Relaxed crystal structures

AgCd2AlTe4 (I-42m), relaxed in r2SCAN:
{"group": "I-42m", "cell": {"a": 6.467, "c": 12.598}, "sites": [["Ag", "2a", 0, 0, 0], ["Cd", "4d", 0, 0.5, 0.25], ["Al", "2b", 0, 0, 0.5], ["Te", "8i", 0.2384, 0.2384, 0.3825]]}

AgZn2AlSe4 (I-4), relaxed in r2SCAN:
{"group": "I-4", "cell": {"a": 5.731, "c": 11.521}, "sites": [["Ag", "2a", 0, 0, 0], ["Zn", "2b", 0, 0, 0.5], ["Zn", "2c", 0, 0.5, 0.25], ["Al", "2d", 0, 0.5, 0.75], ["Se", "8g", 0.2576, 0.2679, 0.8683]]}
